Relaxed structures: Pmn21 Cu2HgSiS4(110) on R-3m RbTbS2(10-11)

2 cells of Cu2HgSiS4(110) on 4 of RbTbS2(10-11), with [1-10] along [2-31-1]; the film is strained by +2.3% and −1.5% in the plane and −0.1% along its normal. The learned potential PET-MAD placed the film on the substrate, for up to three pairs of terminations. DFT then relaxed up to 6 Å on each side of the interface, with the rest of the substrate held and the rest of the film rigid, and the same atoms of each slab alone.

The interface (40 Cu, 20 Hg, 24 Rb, 128 S, 20 Si and 24 Tb atoms), relaxed in r2SCAN+rVV10:
256
Lattice="-6.0929 -7.6996 0 10.1549 -7.6996 0 0 0 60.48" pbc="T T F"
Rb -2.056 -10.567 7.431
Rb 6.068 -10.567 7.431
S -4.03 -8.286 8.433
S 4.093 -8.286 8.433
S -0.032 -8.341 8.467
S 8.092 -8.341 8.467
Tb 4.049 -14.72 9.529
Tb 2.018 -7.02 9.529
Tb -2.021 -6.959 9.575
Tb 6.103 -6.959 9.575
S 2.049 -12.943 10.316
S -4.08 -5.176 10.251
S 0.018 -5.244 10.316
S 4.044 -5.176 10.251
Rb 0.056 -10.453 10.989
Rb 4.008 -10.436 10.966
Rb -1.975 -2.753 10.989
Rb 1.978 -2.737 10.966
S -2.043 -7.94 12.021
S 2.044 -7.937 12.007
S 6.081 -7.94 12.021
S 0.013 -0.237 12.007
Tb -4.064 -6.225 12.86
Tb 0.004 -6.247 12.871
Tb 4.06 -6.225 12.86
Tb 8.128 -6.247 12.871
S 4.062 -12.321 13.786
S -2.031 -4.621 13.786
S 2.031 -4.621 13.786
S 6.093 -4.621 13.786
Rb -2.031 -9.842 14.591
Rb 2.031 -9.842 14.591
Rb 6.093 -9.842 14.591
Rb 0 -2.143 14.591
S -4.062 -7.364 15.395
S 0 -7.364 15.395
S 4.062 -7.364 15.395
S 8.124 -7.364 15.395
Tb 4.062 -13.424 16.329
Tb -2.031 -5.725 16.329
Tb 2.031 -5.725 16.329
Tb 6.093 -5.725 16.329
S 2.031 -11.785 17.263
S 6.093 -11.785 17.263
S 0 -4.085 17.263
S 4.062 -4.085 17.263
Rb 0 -9.307 18.067
Rb 4.062 -9.307 18.067
Rb 8.124 -9.307 18.067
Rb 2.031 -1.607 18.067
S 4.062 -14.528 18.872
S -2.031 -6.829 18.872
S 2.031 -6.829 18.872
S 6.093 -6.829 18.872
Tb 2.031 -12.889 19.806
Tb -4.062 -5.189 19.806
Tb 0 -5.189 19.806
Tb 4.062 -5.189 19.806
S 0 -11.249 20.74
S 4.062 -11.249 20.74
S -2.031 -3.55 20.74
S 2.031 -3.55 20.74
Rb -2.031 -8.771 21.544
Rb 2.031 -8.771 21.544
Rb 6.093 -8.771 21.544
Rb 0 -1.071 21.544
S -4.062 -6.293 22.349
S 0 -6.293 22.349
S 4.062 -6.293 22.349
S 8.124 -6.293 22.349
Tb 4.053 -12.367 23.274
Tb -2.022 -4.672 23.294
Tb 2.038 -4.686 23.267
Tb 6.09 -4.681 23.255
S -2.012 -10.681 24.095
S -0.004 -2.997 24.143
S 2.046 -10.694 24.199
S 6.067 -10.705 24.203
Rb -4.022 -8.172 24.924
Rb 8.073 -8.145 24.948
Rb 0.058 -8.209 25.174
Rb 4.043 -8.246 25.621
S 4.086 -13.489 25.812
S 6.06 -5.768 25.757
S 2.018 -5.708 25.895
S -2 -5.707 25.951
Tb 4.081 -3.974 26.547
Tb 1.933 -11.795 26.625
Tb 6.073 -11.742 26.643
Tb 0.125 -3.916 26.665
S 8.149 -10.049 27.38
S 2.131 -2.355 27.394
S -0.019 -10.396 27.67
S 3.982 -10.625 27.888
Rb -1.739 -7.94 28.612
Rb -5.885 -7.62 28.633
Hg 6.967 -9.627 29.502
S 5.174 -7.952 29.591
S 0.211 -4.326 29.659
Cu 3.44 -9.535 29.802
S 1.466 -8.357 29.995
S -3.572 -4.53 30.034
Hg 2.049 -5.963 30.106
Cu -1.562 -5.241 30.645
S 1.478 -13.389 30.728
S -3.709 -9.486 30.84
Si 5.762 -6.685 31.164
Si 0.614 -2.86 31.228
Cu -1.95 -10.723 31.307
S 4.107 -5.248 31.29
S -1.121 -1.593 31.255
Cu 9.078 -7.062 31.598
S 3.761 -10.857 31.672
S -1.319 -7.116 31.829
Si 5.497 -12.091 31.866
Si 0.523 -8.253 31.908
S 5.007 -14.133 32.3
Cu 1.757 -11.772 32.318
S 0.005 -10.288 32.266
Cu -3.416 -7.901 32.448
Cu 7.68 -9.19 33.101
S 5.958 -7.695 33.063
Cu 2.642 -5.374 33.083
S 0.875 -3.904 33.09
S 6.743 -11.302 33.454
Hg 3.796 -9.031 33.475
S 1.761 -7.48 33.486
Hg -1.377 -5.095 33.569
S 1.724 -12.574 34.492
Hg -1.308 -10.267 34.492
S -3.336 -8.769 34.539
Hg 3.712 -14.098 34.561
Cu 5.999 -6.237 34.819
Cu 0.921 -2.387 34.819
S 9.132 -8.865 34.901
S 4.054 -5.015 34.901
Cu 5.891 -11.507 35.573
Cu 0.813 -7.657 35.573
S 4.005 -10.209 35.784
S -1.073 -6.359 35.784
Si 2.134 -11.213 36.102
Si -2.943 -7.363 36.102
S 0.5 -9.828 36.255
S -4.577 -5.978 36.255
S 6.29 -7.649 36.61
S 1.212 -3.799 36.61
Si 8.071 -8.841 36.762
Si 2.994 -4.991 36.762
S 7.545 -10.892 37.076
S 2.468 -7.042 37.076
Cu 4.243 -8.482 37.293
Cu -0.835 -4.632 37.293
Cu 4.13 -13.742 38.043
S 2.411 -12.226 37.967
Cu -0.948 -9.892 38.043
S -2.666 -8.376 37.967
S 9.322 -8.123 38.359
Hg 6.283 -5.799 38.408
S 4.244 -4.273 38.359
Hg 1.206 -1.949 38.408
Hg 6.322 -10.9 39.345
Hg 1.245 -7.051 39.345
S 4.288 -9.381 39.401
S -0.79 -5.532 39.401
Cu 2.451 -10.721 39.713
Cu -2.627 -6.871 39.713
S 5.584 -13.348 39.794
S 0.506 -9.499 39.794
Cu 8.436 -8.291 40.467
Cu 3.358 -4.441 40.467
S 6.55 -6.993 40.678
S 1.472 -3.143 40.678
Si 4.68 -7.997 40.995
Si -0.398 -4.147 40.995
S 3.045 -6.612 41.149
S -2.032 -2.762 41.149
S 2.742 -12.132 41.504
S -2.336 -8.283 41.504
Si 4.523 -13.325 41.655
Si -0.554 -9.475 41.655
S 10.09 -7.676 41.97
S 5.013 -3.826 41.97
Cu 6.788 -5.266 42.187
Cu 1.71 -1.416 42.187
Cu 6.675 -10.526 42.937
S 4.956 -9.01 42.861
Cu 1.597 -6.676 42.937
S -0.121 -5.16 42.861
S 5.774 -12.607 43.252
Hg 2.735 -10.282 43.301
S 0.696 -8.757 43.252
Hg -2.342 -6.432 43.301
Hg 8.867 -7.684 44.238
Hg 3.79 -3.835 44.238
S 6.833 -6.165 44.295
S 1.755 -2.316 44.295
Cu 4.996 -7.505 44.606
Cu -0.082 -3.655 44.606
S 8.129 -10.133 44.688
S 3.051 -6.283 44.688
Cu 4.888 -12.774 45.36
Cu -0.19 -8.924 45.36
S 3.002 -11.476 45.571
S -2.076 -7.626 45.571
Si 1.131 -12.48 45.889
Si -3.946 -8.63 45.889
S -0.503 -11.096 46.043
S -5.58 -7.246 46.043
S 5.287 -8.916 46.397
S 0.209 -5.067 46.397
Si 7.068 -10.108 46.549
Si 1.991 -6.259 46.549
S 6.542 -12.16 46.863
S 1.465 -8.31 46.863
Cu 3.24 -9.75 47.08
Cu -1.838 -5.9 47.08
Cu 9.22 -7.31 47.83
S 7.501 -5.794 47.754
Cu 4.142 -3.46 47.83
S 2.424 -1.944 47.754
S 8.323 -9.383 48.13
Hg 5.271 -7.021 48.121
S 3.245 -5.533 48.13
Hg 0.194 -3.171 48.121
Hg 5.3 -12.224 49.127
Hg 0.222 -8.374 49.127
S 3.255 -10.692 49.154
S -1.822 -6.842 49.154
S 4.553 -14.651 49.596
Cu 1.421 -12.037 49.591
S -0.525 -10.801 49.596
Cu -3.656 -8.187 49.591
Cu 7.569 -9.526 50.27
S 5.596 -8.334 50.336
Cu 2.491 -5.676 50.27
S 0.519 -4.484 50.336
Si 3.726 -9.287 50.718
Si -1.351 -5.437 50.718
S 2.127 -7.864 50.894
S -2.951 -4.014 50.894
Cu 5.659 -6.333 51.296
Cu 0.581 -2.483 51.296
S 1.717 -13.438 51.406
S -3.36 -9.589 51.406
Si 3.478 -14.703 51.482
Si -1.6 -10.853 51.482
S 9.012 -8.966 51.929
S 3.935 -5.117 51.929
Cu 5.359 -12.026 52.088
Cu 0.281 -8.176 52.088
Hg 1.741 -11.146 52.59
S 4.064 -10.274 52.582
Hg -3.337 -7.296 52.59
S -1.013 -6.424 52.582
S 4.683 -13.916 53.084
S -0.395 -10.067 53.084

The strained slab of Pmn21 Cu2HgSiS4(110) alone (40 Cu, 20 Hg, 80 S and 20 Si atoms), relaxed in r2SCAN+rVV10:
160
Lattice="-6.0929 -7.6996 0 10.1549 -7.6996 0 0 0 38.4" pbc="T T F"
S 5.285 -8.027 7.436
S 0.207 -4.177 7.436
S 1.547 -8.342 7.94
S -3.53 -4.492 7.94
Hg 6.951 -9.73 7.963
Hg 1.873 -5.881 7.963
Cu 3.587 -9.116 8.411
Cu -1.491 -5.266 8.411
S 1.433 -13.348 8.591
S -3.644 -9.498 8.591
Si 5.759 -6.678 9.046
Si 0.682 -2.829 9.046
S 4.073 -5.311 9.126
S -1.004 -1.461 9.126
Cu 3.102 -14.625 9.251
Cu -1.976 -10.775 9.251
S 3.762 -10.959 9.626
S -1.315 -7.109 9.626
Si 5.574 -12.112 9.799
Si 0.497 -8.262 9.799
Cu 1.708 -11.819 10.249
S -0.009 -10.296 10.168
Cu -3.37 -7.969 10.249
S -5.086 -6.446 10.168
Cu 7.72 -9.213 10.94
S 5.977 -7.717 10.933
Cu 2.643 -5.363 10.94
S 0.899 -3.867 10.933
S 6.815 -11.313 11.37
Hg 3.776 -9.001 11.388
S 1.738 -7.463 11.37
Hg -1.301 -5.151 11.388
Hg 3.746 -14.117 12.393
S 1.739 -12.607 12.39
Hg -1.332 -10.267 12.393
S -3.339 -8.757 12.39
Cu 6.003 -6.244 12.692
Cu 0.926 -2.394 12.692
S 9.137 -8.872 12.774
S 4.059 -5.022 12.774
Cu 5.896 -11.514 13.446
Cu 0.818 -7.664 13.446
S 4.01 -10.216 13.657
S -1.068 -6.366 13.657
Si 2.139 -11.22 13.975
Si -2.938 -7.37 13.975
S 0.505 -9.835 14.129
S -4.572 -5.985 14.129
S 6.295 -7.656 14.483
S 1.217 -3.806 14.483
Si 8.076 -8.848 14.635
Si 2.998 -4.998 14.635
S 7.55 -10.899 14.949
S 2.473 -7.049 14.949
Cu 4.247 -8.489 15.166
Cu -0.83 -4.639 15.166
S 2.416 -12.233 15.84
S -2.662 -8.383 15.84
Cu 4.134 -13.749 15.916
Cu -0.943 -9.899 15.916
S 9.326 -8.13 16.232
S 4.249 -4.28 16.232
Hg 6.288 -5.806 16.281
Hg 1.211 -1.956 16.281
Hg 6.327 -10.907 17.218
Hg 1.25 -7.058 17.218
S 4.293 -9.388 17.274
S -0.785 -5.539 17.274
Cu 2.455 -10.728 17.586
Cu -2.622 -6.878 17.586
S 5.589 -13.355 17.668
S 0.511 -9.506 17.668
Cu 8.441 -8.298 18.34
Cu 3.363 -4.448 18.34
S 6.555 -7 18.55
S 1.477 -3.15 18.55
Si 4.684 -8.004 18.868
Si -0.393 -4.154 18.868
S 3.05 -6.619 19.022
S -2.027 -2.769 19.022
S 2.746 -12.139 19.377
S -2.331 -8.29 19.377
Si 4.528 -13.332 19.528
Si -0.549 -9.482 19.528
S 10.095 -7.683 19.843
S 5.018 -3.833 19.843
Cu 6.792 -5.273 20.06
Cu 1.715 -1.423 20.06
S 4.961 -9.017 20.734
S -0.117 -5.167 20.734
Cu 6.679 -10.533 20.81
Cu 1.602 -6.683 20.81
S 5.779 -12.614 21.125
S 0.701 -8.764 21.125
Hg 2.74 -10.289 21.174
Hg -2.337 -6.439 21.174
Hg 8.872 -7.691 22.111
Hg 3.795 -3.842 22.111
S 6.838 -6.172 22.168
S 1.76 -2.323 22.168
Cu 5 -7.512 22.479
Cu -0.077 -3.662 22.479
S 8.134 -10.139 22.561
S 3.056 -6.29 22.561
Cu 4.893 -12.781 23.233
Cu -0.185 -8.931 23.233
S 3.006 -11.483 23.444
S -2.071 -7.633 23.444
Si 1.136 -12.487 23.762
Si -3.941 -8.637 23.762
S -0.498 -11.103 23.916
S -5.575 -7.253 23.916
S 5.291 -8.923 24.27
S 0.214 -5.074 24.27
Si 7.073 -10.116 24.422
Si 1.995 -6.266 24.422
S 6.547 -12.167 24.736
S 1.47 -8.317 24.736
Cu 3.244 -9.757 24.953
Cu -1.833 -5.907 24.953
S 7.506 -5.801 25.627
S 2.428 -1.951 25.627
Cu 9.224 -7.317 25.703
Cu 4.147 -3.467 25.703
S 8.327 -9.389 26.003
Hg 5.276 -7.028 25.994
S 3.25 -5.54 26.003
Hg 0.198 -3.178 25.994
Hg 5.305 -12.231 27
S 3.26 -10.699 27.027
Hg 0.227 -8.381 27
S -1.817 -6.849 27.027
S 4.557 -14.658 27.469
Cu 1.426 -12.044 27.464
S -0.52 -10.808 27.469
Cu -3.651 -8.194 27.464
Cu 7.573 -9.533 28.143
Cu 2.496 -5.683 28.143
S 5.601 -8.341 28.209
S 0.524 -4.491 28.209
Si 3.731 -9.293 28.591
Si -1.346 -5.444 28.591
S 2.132 -7.871 28.767
S -2.946 -4.021 28.767
Cu 5.663 -6.34 29.169
Cu 0.586 -2.49 29.169
S 1.722 -13.445 29.279
S -3.355 -9.596 29.279
Si 3.483 -14.71 29.355
Si -1.595 -10.86 29.355
S 9.017 -8.973 29.802
S 3.939 -5.123 29.802
Cu 5.364 -12.033 29.96
Cu 0.286 -8.183 29.96
Hg 1.745 -11.153 30.462
S 4.069 -10.281 30.455
Hg -3.332 -7.303 30.462
S -1.008 -6.431 30.455
S 4.688 -13.924 30.957
S -0.39 -10.074 30.957
